Relaxed surfaces of Ca5Au2Pb4 (Pbam)

Miller indices refer to the conventional cell with roughly a = 19.2 Å, b = 8.4 Å, c = 3.8 Å. A slab's termination, or an adsorbate's site, needn't be the most stable one. Unless it was free, the lattice is the bulk crystal's, which may come from another functional.

A (100) slab (8 Au, 20 Ca and 16 Pb atoms), relaxed in r2SCAN:
44
Lattice="3.7727 0 0 0 16.984 0 0 0 33.7763" pbc="T T F"
Ca 0 12.325 8.092
Pb 1.886 9.757 8.518
Pb 1.886 1.964 8.857
Ca 0 16.247 8.954
Ca 0 7.219 9.071
Pb 1.886 4.835 10.345
Pb 1.886 13.842 10.299
Au 1.886 8.336 11.22
Au 1.886 16.896 11.16
Ca 0 10.786 11.429
Ca 0 2.284 11.696
Ca 0 15.033 12.841
Ca 0 6.519 12.888
Au 1.886 12.535 13.074
Au 1.886 4.12 13.249
Pb 1.886 9.257 14.049
Pb 1.886 0.694 14.077
Ca 0 11.774 15.26
Ca 0 3.225 15.404
Pb 1.886 14.524 15.62
Pb 1.886 5.992 15.702
Ca 0 0 16.888
Ca 0 8.492 16.888
Pb 1.886 10.992 18.074
Pb 1.886 2.46 18.156
Ca 0 13.759 18.372
Ca 0 5.21 18.516
Pb 1.886 7.727 19.727
Pb 1.886 16.29 19.699
Au 1.886 12.864 20.527
Au 1.886 4.449 20.702
Ca 0 1.951 20.936
Ca 0 10.465 20.888
Ca 0 14.7 22.08
Ca 0 6.198 22.347
Au 1.886 0.088 22.616
Au 1.886 8.648 22.556
Pb 1.886 12.149 23.431
Pb 1.886 3.142 23.477
Ca 0 9.765 24.705
Ca 0 0.737 24.822
Pb 1.886 15.02 24.92
Pb 1.886 7.227 25.258
Ca 0 4.659 25.684

A (100) slab (4 Au, 10 Ca and 8 Pb atoms), relaxed in r2SCAN with the first 10 atoms held:
22
Lattice="3.7727 0 0 0 8.492 0 0 0 32.5357" pbc="T T F"
Ca 0 6.552 12.888
Au 1.886 4.074 13.165
Pb 1.886 0.821 14.05
Ca 0 3.278 15.356
Pb 1.886 6.022 15.648
Ca 0 0 16.888
Pb 1.886 2.47 18.129
Ca 0 5.214 18.42
Pb 1.886 7.671 19.726
Au 1.886 4.418 20.611
Ca 0 3.917 7.973
Pb 1.886 1.518 8.663
Ca 0 7.499 8.996
Pb 1.886 5.178 10.378
Au 1.886 8.312 11.23
Ca 0 2.32 11.496
Ca 0 1.936 20.911
Ca 0 6.157 22.233
Au 1.886 0.077 22.587
Pb 1.886 3.555 23.528
Ca 0 1.018 24.698
Pb 1.886 6.747 25.017

A (010) slab (16 Au, 40 Ca and 32 Pb atoms), relaxed in r2SCAN:
88
Lattice="7.5454 0 0 0 18.7563 0 0 0 32.004" pbc="T T F"
Ca 0 0.222 7.773
Au 1.807 13.045 7.794
Au 5.738 13.045 7.794
Pb 1.566 3.041 8.52
Pb 5.979 3.041 8.52
Ca 0 10.744 8.525
Ca 3.773 10.971 8.618
Pb 2.139 8.157 9.006
Pb 5.406 8.157 9.006
Ca 3.773 5.356 9.615
Ca 3.773 14.594 9.637
Ca 0 14.441 9.719
Ca 0 5.669 9.847
Pb 1.743 17.29 9.888
Pb 5.803 17.29 9.888
Ca 3.773 1.338 10.318
Ca 0 1.403 10.982
Pb 1.859 12.017 11.287
Pb 5.686 12.017 11.287
Au 1.947 3.683 11.437
Au 5.598 3.683 11.437
Ca 0 9.159 11.695
Ca 3.773 9.237 11.796
Au 1.903 14.958 12.028
Au 5.642 14.958 12.028
Pb 1.928 6.452 12.57
Pb 5.617 6.452 12.57
Ca 3.773 17.205 12.683
Ca 0 17.161 12.795
Pb 2.037 1.234 13.487
Pb 5.508 1.234 13.487
Ca 0 13.445 13.911
Ca 3.773 13.432 13.876
Ca 0 3.944 13.956
Ca 3.773 4.007 13.961
Pb 1.868 10.604 14.211
Pb 5.677 10.604 14.211
Ca 0 7.832 15.004
Ca 3.773 7.813 15.027
Pb 1.88 15.963 15.285
Pb 5.666 15.963 15.285
Au 1.855 5.624 15.695
Au 5.691 5.624 15.695
Ca 0 0.071 15.945
Ca 3.773 18.685 16.059
Au 1.918 13.132 16.309
Au 5.627 13.132 16.309
Pb 1.893 2.794 16.719
Pb 5.652 2.794 16.719
Ca 0 10.943 16.977
Ca 3.773 10.924 17
Pb 1.904 8.152 17.793
Pb 5.641 8.152 17.793
Ca 0 14.749 18.043
Ca 3.773 14.812 18.048
Ca 0 5.325 18.128
Ca 3.773 5.311 18.093
Pb 1.735 17.522 18.517
Pb 5.81 17.522 18.517
Ca 3.773 1.596 19.209
Ca 0 1.551 19.321
Pb 1.844 12.305 19.434
Pb 5.701 12.305 19.434
Au 1.869 3.798 19.976
Au 5.676 3.798 19.976
Ca 0 9.52 20.208
Ca 3.773 9.597 20.309
Au 1.826 15.073 20.567
Au 5.72 15.073 20.567
Pb 1.913 6.739 20.716
Pb 5.632 6.739 20.716
Ca 3.773 17.353 21.022
Ca 0 17.419 21.686
Pb 2.03 1.466 22.116
Pb 5.515 1.466 22.116
Ca 3.773 13.087 22.157
Ca 3.773 4.315 22.285
Ca 0 4.162 22.367
Ca 0 13.4 22.389
Pb 1.633 10.6 22.998
Pb 5.912 10.6 22.998
Ca 0 7.785 23.386
Ca 3.773 8.012 23.479
Pb 2.206 15.715 23.484
Pb 5.339 15.715 23.484
Au 1.966 5.711 24.21
Au 5.58 5.711 24.21
Ca 3.773 18.534 24.231

A (310) slab (12 Au, 30 Ca and 24 Pb atoms), relaxed in r2SCAN:
66
Lattice="3.7727 0 0 0 31.6358 0 0 0 31.0174" pbc="T T F"
Ca 0 30.189 7.829
Pb 1.886 19.003 7.987
Pb 1.886 1.249 8.516
Pb 1.886 27.578 8.535
Ca 0 3.9 8.571
Ca 0 21.159 9.531
Pb 1.886 6.222 9.764
Ca 0 16.843 9.811
Au 1.886 14.415 10.137
Au 1.886 30.402 10.126
Ca 0 25.1 10.203
Ca 0 8.786 10.617
Au 1.886 3.361 10.889
Au 1.886 19.122 10.886
Pb 1.886 11.526 11.015
Ca 0 28.402 11.265
Ca 0 0.932 11.425
Pb 1.886 22.714 11.903
Ca 0 14.044 12.351
Ca 0 5.263 12.529
Pb 1.886 26.007 12.826
Pb 1.886 16.985 12.913
Ca 0 19.963 13.222
Pb 1.886 30.334 13.16
Pb 1.886 8.037 13.395
Pb 1.886 2.594 13.752
Ca 0 10.739 13.871
Ca 0 23.977 14.717
Ca 0 28.001 14.768
Au 1.886 5.542 14.967
Au 1.886 21.625 14.96
Pb 1.886 13.117 15.237
Ca 0 0 15.509
Ca 0 15.818 15.509
Pb 1.886 18.519 15.78
Au 1.886 10.011 16.057
Au 1.886 26.094 16.05
Ca 0 3.634 16.249
Ca 0 7.659 16.3
Ca 0 20.897 17.147
Pb 1.886 29.042 17.266
Pb 1.886 23.598 17.622
Ca 0 11.673 17.795
Pb 1.886 1.301 17.857
Pb 1.886 14.651 18.104
Pb 1.886 5.629 18.192
Ca 0 26.373 18.489
Ca 0 17.592 18.667
Pb 1.886 8.922 19.114
Ca 0 30.704 19.592
Ca 0 3.234 19.752
Pb 1.886 20.11 20.002
Au 1.886 12.514 20.132
Au 1.886 28.275 20.129
Ca 0 22.85 20.401
Ca 0 6.536 20.815
Au 1.886 1.234 20.891
Au 1.886 17.22 20.88
Ca 0 14.792 21.206
Pb 1.886 25.414 21.254
Ca 0 10.477 21.486
Ca 0 27.736 22.446
Pb 1.886 4.058 22.482
Pb 1.886 30.387 22.501
Pb 1.886 12.633 23.031
Ca 0 1.446 23.188

A (401) slab (16 Au, 40 Ca and 32 Pb atoms), relaxed in r2SCAN with the first 40 atoms held:
88
Lattice="8.492 0 0 0 24.0734 0 0 0 25.7593" pbc="T T F"
Au 0.172 10.318 10.546
Au 4.074 22.355 10.546
Pb 2.47 4.514 10.718
Pb 1.776 16.551 10.718
Ca 1.94 7.846 10.978
Ca 2.306 19.883 10.978
Pb 3.425 11.008 11.101
Pb 0.821 23.045 11.101
Ca 0 2.365 11.41
Ca 4.246 14.402 11.41
Pb 7.671 5.759 11.719
Pb 5.067 17.795 11.719
Ca 6.186 8.92 11.842
Ca 6.552 20.957 11.842
Pb 6.022 0.216 12.102
Pb 6.716 12.253 12.102
Au 4.418 6.448 12.274
Au 8.32 18.485 12.274
Ca 5.214 3.559 12.37
Ca 7.524 15.596 12.37
Ca 0.968 10.843 13.389
Ca 3.278 22.88 13.389
Au 0.172 7.953 13.485
Au 4.074 19.99 13.485
Pb 2.47 2.149 13.657
Pb 1.776 14.186 13.657
Ca 1.94 5.481 13.917
Ca 2.306 17.518 13.917
Pb 3.425 8.643 14.04
Pb 0.821 20.68 14.04
Ca 0 0 14.349
Ca 4.246 12.037 14.349
Pb 7.671 3.394 14.659
Pb 5.067 15.43 14.659
Ca 6.186 6.555 14.781
Ca 6.552 18.592 14.781
Pb 6.716 9.888 15.041
Pb 6.022 21.924 15.041
Au 4.418 4.083 15.213
Au 8.32 16.12 15.213
Ca 3.268 3.317 7.596
Ca 0.978 15.354 7.596
Pb 2.518 6.825 7.835
Pb 1.728 18.861 7.835
Au 4.065 0.441 7.862
Au 0.181 12.478 7.862
Pb 0.605 1.281 8.138
Ca 2.071 10.202 8.105
Pb 3.641 13.318 8.138
Ca 2.175 22.239 8.105
Ca 0.08 4.789 8.525
Ca 4.166 16.825 8.525
Pb 6.178 2.63 8.885
Pb 7.694 8.011 8.874
Ca 6.142 11.267 8.903
Pb 6.56 14.666 8.885
Pb 5.044 20.048 8.874
Ca 6.596 23.304 8.903
Au 4.417 8.688 9.329
Au 8.321 20.724 9.329
Ca 5.247 5.849 9.438
Ca 7.491 17.886 9.438
Ca 3.304 1.18 10.496
Ca 0.942 13.216 10.496
Ca 5.188 1.185 15.264
Ca 7.55 13.222 15.264
Ca 1.001 8.553 16.321
Ca 3.245 20.589 16.321
Au 0.171 5.714 16.43
Au 4.075 17.751 16.43
Ca 1.896 3.135 16.856
Pb 3.448 6.39 16.885
Pb 1.932 11.772 16.874
Ca 2.35 15.172 16.856
Pb 0.798 18.427 16.885
Pb 2.314 23.809 16.874
Ca 4.326 9.613 17.235
Ca 8.412 21.65 17.235
Pb 7.887 1.084 17.622
Pb 4.851 13.121 17.622
Ca 6.317 4.2 17.654
Ca 6.421 16.236 17.654
Au 4.427 1.924 17.897
Pb 6.764 7.577 17.924
Au 8.311 13.961 17.897
Pb 5.974 19.614 17.924
Ca 7.514 11.084 18.163
Ca 5.224 23.121 18.163

A (210) slab (8 Au, 20 Ca and 16 Pb atoms), relaxed in r2SCAN with the first 24 atoms held:
44
Lattice="3.7727 0 0 0 25.3033 0 0 0 30.1441" pbc="T T F"
Au 1.886 4.076 11.782
Pb 1.886 20.342 12.074
Ca 0 9.802 12.558
Pb 1.886 24.565 13.042
Au 1.886 15.527 13.334
Ca 0 17.941 13.534
Pb 1.886 12.379 13.556
Ca 0 5.535 13.805
Ca 0 21.967 14.304
Pb 1.886 2.655 14.409
Pb 1.886 8.249 15.072
Au 1.886 19.809 15.185
Ca 0 14.437 15.395
Ca 0 0 15.705
Ca 0 10.866 16.016
Au 1.886 5.494 16.226
Pb 1.886 17.054 16.339
Pb 1.886 22.648 17.002
Ca 0 3.336 17.107
Ca 0 19.769 17.606
Ca 0 7.363 17.877
Pb 1.886 12.924 17.855
Au 1.886 9.776 18.077
Pb 1.886 0.738 18.369
Ca 0 25.295 7.792
Pb 1.886 22.554 8.036
Pb 1.886 2.619 8.914
Ca 0 19.699 9.408
Ca 0 5.229 9.799
Au 1.886 25.103 10.06
Pb 1.886 17.156 10.58
Ca 0 22.911 10.849
Ca 0 14.336 11.479
Pb 1.886 7.293 11.582
Ca 0 1.68 11.695
Ca 0 15.544 18.857
Pb 1.886 4.94 19.415
Au 1.886 21.181 19.688
Ca 0 23.594 19.702
Pb 1.886 18.042 19.833
Ca 0 2.304 20.672
Au 1.886 25.269 21.351
Ca 0 20.016 21.692
Pb 1.886 22.629 22.43

A (110) slab (8 Au, 20 Ca and 16 Pb atoms), relaxed in r2SCAN with the first 17 atoms held:
44
Lattice="3.7727 0 0 0 20.5892 0 0 0 30.312" pbc="T T F"
Pb 1.886 2.924 12.905
Ca 0 5.851 13.21
Ca 0 0 13.327
Ca 0 10.295 13.327
Ca 0 14.739 13.445
Pb 1.886 17.665 13.75
Pb 1.886 12.443 15.066
Pb 1.886 8.048 15.246
Au 1.886 5.072 15.503
Ca 0 2.748 15.681
Au 1.886 15.508 15.817
Pb 1.886 20.478 16.089
Ca 0 17.746 16.745
Ca 0 10.251 16.945
Ca 0 13.841 17.446
Ca 0 6.346 17.646
Pb 1.886 3.614 18.302
Pb 1.886 4.272 7.662
Ca 0 19.689 7.895
Au 1.886 12.047 8.043
Au 1.886 1.501 8.068
Pb 1.886 16.844 8.264
Ca 0 6.563 9.016
Ca 0 14.191 9.094
Ca 0 10.447 9.706
Ca 0 2.674 10.107
Pb 1.886 20.46 10.564
Au 1.886 5.009 10.747
Ca 0 17.748 11.001
Au 1.886 15.455 11.129
Pb 1.886 8.123 11.266
Pb 1.886 12.512 11.662
Au 1.886 8.515 18.452
Ca 0 0.762 18.672
Au 1.886 19.041 18.923
Pb 1.886 16.094 19.224
Pb 1.886 11.599 19.436
Pb 1.886 6.245 20.656
Ca 0 9.09 20.661
Ca 0 3.513 21.054
Ca 0 13.72 21.152
Ca 0 18.397 21.285
Pb 1.886 0.632 21.484
Pb 1.886 15.97 22.473

A (120) slab (12 Au, 30 Ca and 24 Pb atoms), relaxed in r2SCAN with the first 23 atoms held:
66
Lattice="3.7727 0 0 0 38.4618 0 0 0 28.7518" pbc="T T F"
Ca 0 8.209 12.305
Ca 0 29.148 12.911
Pb 1.886 35.922 12.918
Au 1.886 23.771 12.959
Ca 0 33.114 13.01
Ca 0 0.343 13.093
Ca 0 12.539 13.314
Au 1.886 2.656 13.386
Pb 1.886 5.623 13.733
Pb 1.886 15.344 14.202
Pb 1.886 26.622 14.311
Pb 1.886 9.965 14.44
Ca 0 18.293 14.376
Pb 1.886 21.243 14.55
Pb 1.886 30.964 15.019
Ca 0 24.048 15.437
Au 1.886 33.931 15.366
Ca 0 3.473 15.742
Ca 0 36.244 15.659
Pb 1.886 0.665 15.834
Ca 0 7.438 15.84
Au 1.886 12.816 15.792
Ca 0 28.378 16.446
Au 1.886 10.874 7.57
Ca 0 26.352 8.363
Pb 1.886 15.639 8.689
Ca 0 8.935 8.851
Ca 0 18.562 8.892
Ca 0 12.836 8.972
Au 1.886 20.915 9.412
Ca 0 31.035 9.507
Pb 1.886 23.783 9.586
Pb 1.886 6.41 10.037
Pb 1.886 33.859 10.029
Pb 1.886 28.307 10.121
Ca 0 36.614 10.252
Pb 1.886 1.166 10.453
Pb 1.886 10.748 11.13
Ca 0 3.931 11.241
Au 1.886 13.746 11.189
Ca 0 16.039 11.529
Pb 1.886 18.88 11.657
Ca 0 21.723 11.668
Ca 0 25.737 11.741
Au 1.886 31.161 11.762
Ca 0 14.988 16.925
Au 1.886 5.456 17.027
Pb 1.886 17.879 17.099
Ca 0 20.644 17.236
Ca 0 10.8 17.318
Ca 0 32.68 17.525
Au 1.886 22.918 17.609
Pb 1.886 25.869 17.654
Pb 1.886 35.423 18.308
Ca 0 38.394 18.513
Pb 1.886 2.679 18.624
Pb 1.886 8.12 18.638
Pb 1.886 30.191 18.672
Pb 1.886 12.944 18.963
Au 1.886 15.747 19.149
Ca 0 5.447 19.298
Ca 0 23.786 19.842
Ca 0 18.083 19.85
Ca 0 27.709 19.909
Pb 1.886 20.988 20.083
Au 1.886 25.772 21.191

A (320) slab (12 Au, 30 Ca and 24 Pb atoms), relaxed in r2SCAN with the first 39 atoms held:
66
Lattice="3.7727 0 0 0 45.3456 0 0 0 29.6668" pbc="T T F"
Ca 0 2.219 11.797
Au 1.886 35.993 11.944
Ca 0 20.287 12.137
Au 1.886 4.582 12.33
Pb 1.886 7.73 12.546
Ca 0 38.356 12.476
Pb 1.886 28.545 12.654
Pb 1.886 44.984 12.909
Pb 1.886 17.478 13.052
Ca 0 14.543 13.251
Au 1.886 25.656 13.415
Ca 0 34.628 13.833
Ca 0 42.236 13.798
Ca 0 10.144 13.893
Ca 0 23.396 13.987
Ca 0 31.005 13.953
Au 1.886 39.977 14.371
Ca 0 5.745 14.535
Pb 1.886 2.809 14.734
Pb 1.886 20.649 14.877
Pb 1.886 37.088 15.132
Pb 1.886 12.558 15.239
Ca 0 27.277 15.31
Au 1.886 15.706 15.456
Ca 0 0 15.649
Au 1.886 29.64 15.842
Ca 0 18.068 15.989
Pb 1.886 32.788 16.059
Pb 1.886 8.257 16.167
Pb 1.886 24.697 16.421
Pb 1.886 42.537 16.564
Ca 0 39.601 16.763
Au 1.886 5.369 16.928
Ca 0 14.341 17.345
Ca 0 21.949 17.311
Ca 0 35.202 17.405
Ca 0 3.109 17.5
Ca 0 10.718 17.465
Au 1.886 19.69 17.883
Pb 1.886 43.665 7.659
Ca 0 1.06 7.764
Ca 0 40.72 8.551
Pb 1.886 3.516 9.212
Pb 1.886 28.03 9.399
Pb 1.886 38.086 9.429
Ca 0 35.213 9.875
Au 1.886 0.555 9.991
Ca 0 30.481 10.25
Ca 0 5.965 10.471
Ca 0 43.632 10.51
Ca 0 25.856 10.975
Pb 1.886 22.991 11.2
Pb 1.886 40.884 11.327
Pb 1.886 32.903 11.475
Pb 1.886 0.463 18.36
Pb 1.886 16.821 18.485
Pb 1.886 37.573 18.725
Ca 0 6.958 18.801
Au 1.886 40.753 19.013
Au 1.886 9.331 19.331
Ca 0 43.161 19.337
Pb 1.886 4.428 20.028
Ca 0 39.313 20.817
Ca 0 1.641 20.883
Au 1.886 44.576 21.2
Pb 1.886 41.811 21.917

A (111) slab (16 Au, 40 Ca and 32 Pb atoms), relaxed in r2SCAN with the first 34 atoms held:
88
Lattice="9.2923 0 0 1.5317 19.0706 0 0 0 29.4898" pbc="T T F"
Pb 7.801 17.72 12.24
Au 9.901 13.21 12.36
Au 4.804 3.649 12.497
Pb 3.896 6.493 12.61
Pb 2.389 10.625 12.689
Ca 4.527 17.323 12.787
Ca 1.773 3.792 13.253
Ca 8.407 10.802 13.341
Pb 1.516 15.907 13.266
Pb 7.776 2.54 13.636
Ca 0.885 7.646 13.561
Ca 7.519 14.656 13.649
Ca 4.765 1.124 14.115
Pb 6.903 7.822 14.213
Pb 5.397 11.955 14.292
Au 4.489 14.798 14.405
Au 8.684 5.238 14.542
Pb 1.491 0.727 14.662
Ca 3.88 8.912 15.146
Ca 2.107 12.988 15.095
Ca 9.292 18.447 15.146
Ca 5.653 4.836 15.198
Pb 6.269 17.097 15.631
Au 8.369 12.586 15.751
Au 3.272 3.026 15.888
Pb 2.364 5.869 16.001
Pb 0.857 10.002 16.08
Ca 2.995 16.7 16.178
Ca 9.534 3.168 16.644
Ca 6.876 10.178 16.732
Pb 9.277 15.284 16.657
Pb 6.244 1.916 17.027
Ca 8.645 7.022 16.951
Ca 5.988 14.032 17.04
Pb 8.43 13.272 7.906
Au 7.861 16.054 7.954
Pb 4.749 1.826 8.055
Ca 1.276 0.708 8.394
Ca 6.641 10.317 8.429
Ca 5.213 14.11 8.412
Pb 8.95 18.677 8.464
Au 6.082 4.257 9.126
Pb 3.651 11.217 9.099
Au 2.136 13.749 9.054
Pb 5.659 7.128 9.305
Ca 5.99 17.907 9.372
Pb 3.121 16.467 9.663
Ca 3.344 4.439 9.881
Ca 9.885 11.345 9.994
Pb 9.424 3.282 10.088
Ca 2.478 8.269 10.086
Ca 9.276 15.457 10.358
Pb 8.41 8.322 10.544
Ca 6.431 1.804 10.787
Pb 7.038 12.673 10.951
Au 6.021 15.434 11.011
Pb 3.047 1.394 11.121
Au 0.967 5.874 11.109
Ca 7.264 5.423 11.749
Ca 3.657 13.61 11.689
Ca 1.565 19.033 11.747
Ca 5.418 9.592 11.796
Ca 3.208 0.502 17.484
Pb 5.411 7.175 17.714
Pb 3.832 11.273 17.825
Au 2.949 14.157 17.841
Au 7.143 4.64 18.053
Ca 4.008 4.293 18.425
Pb 1.567 19.047 18.443
Ca 9.933 12.34 18.54
Ca 7.735 17.935 18.667
Ca 2.306 8.132 18.78
Au 6.964 12.016 19.143
Pb 4.866 16.408 19.159
Pb 0.706 5.064 19.323
Au 1.756 2.316 19.443
Pb 8.709 9.512 19.449
Ca 1.502 15.998 19.566
Pb 7.74 14.757 19.844
Ca 7.912 2.45 20
Ca 5.549 9.602 20.094
Ca 4.57 13.435 20.246
Pb 4.665 1.566 20.45
Ca 7.518 6.579 20.469
Au 5.554 4.234 20.896
Ca 3.699 18.838 20.908
Pb 4.339 6.795 21.033
Ca 2.651 4.083 21.68

A (011) slab (16 Au, 40 Ca and 32 Pb atoms), relaxed in r2SCAN:
88
Lattice="9.2923 0 0 0 18.7563 0 0 0 28.6625" pbc="T T F"
Pb 8.747 8.275 7.714
Ca 3.661 13.079 7.723
Ca 4.018 17.456 7.913
Pb 0.124 2.881 8.209
Ca 5.267 9.313 8.279
Au 0.635 5.714 8.407
Ca 6.275 1.665 8.546
Pb 2.093 10.244 8.544
Au 0.93 12.909 8.669
Pb 1.667 15.647 8.757
Pb 2.966 1.517 9.039
Ca 7.152 5.447 8.999
Ca 7.755 14.829 9.316
Pb 3.993 6.549 9.408
Au 4.562 15.087 9.739
Ca 8.433 10.841 9.755
Ca 0.154 18.638 9.81
Au 4.771 3.805 9.924
Pb 5.611 12.306 10.143
Pb 6.274 17.601 10.189
Ca 1.021 7.767 10.529
Ca 1.874 4.149 10.81
Pb 6.868 8.131 10.863
Pb 7.853 2.792 11.152
Ca 2.363 13.2 11.208
Ca 3.106 17.19 11.431
Au 8.626 5.62 11.747
Au 8.48 13.095 11.735
Ca 3.836 9.515 11.754
Ca 4.746 1.588 11.958
Pb 0.104 15.848 12.225
Ca 5.583 5.41 12.424
Ca 6.011 14.828 12.566
Pb 0.78 10.576 12.686
Pb 1.516 1.201 12.759
Ca 6.809 10.933 13.066
Ca 7.732 18.717 13.201
Pb 2.404 6.62 13.333
Au 3.02 15.036 13.51
Au 3.295 3.748 13.554
Ca 8.57 7.837 13.77
Pb 3.99 12.271 13.976
Ca 0.174 3.961 14.125
Pb 4.811 17.557 14.221
Pb 5.298 8.179 14.441
Ca 0.643 13.339 14.537
Pb 6.119 2.893 14.686
Ca 1.54 17.215 14.893
Au 6.814 13.126 15.109
Au 7.089 5.658 15.153
Pb 7.705 15.998 15.33
Ca 2.377 9.339 15.461
Ca 3.3 1.555 15.597
Pb 8.593 10.579 15.903
Pb 0.036 1.198 15.976
Ca 4.098 5.45 16.096
Ca 4.526 14.788 16.239
Pb 0.713 6.47 16.437
Ca 5.363 10.967 16.705
Ca 6.273 0.136 16.908
Au 1.629 3.717 16.927
Au 1.483 14.999 16.915
Ca 7.004 7.812 17.231
Ca 7.747 3.821 17.454
Pb 2.257 12.17 17.51
Pb 3.241 17.509 17.8
Ca 8.235 13.527 17.853
Ca 9.088 17.145 18.134
Pb 4.498 2.928 18.519
Pb 3.836 8.223 18.474
Au 5.338 13.183 18.739
Ca 1.676 1.463 18.907
Au 5.547 5.709 18.923
Ca 0.663 9.259 18.852
Ca 2.355 5.45 19.347
Pb 6.116 15.927 19.254
Pb 7.144 10.895 19.623
Ca 2.957 14.825 19.663
Pb 8.442 6.269 19.906
Au 9.179 3.531 19.994
Pb 8.016 0.866 20.119
Ca 3.834 11.043 20.116
Au 0.182 15.092 20.256
Ca 4.842 18.691 20.383
Pb 0.693 12.259 20.454
Ca 6.091 8.078 20.75
Ca 6.448 3.701 20.939
Pb 1.363 17.653 20.949
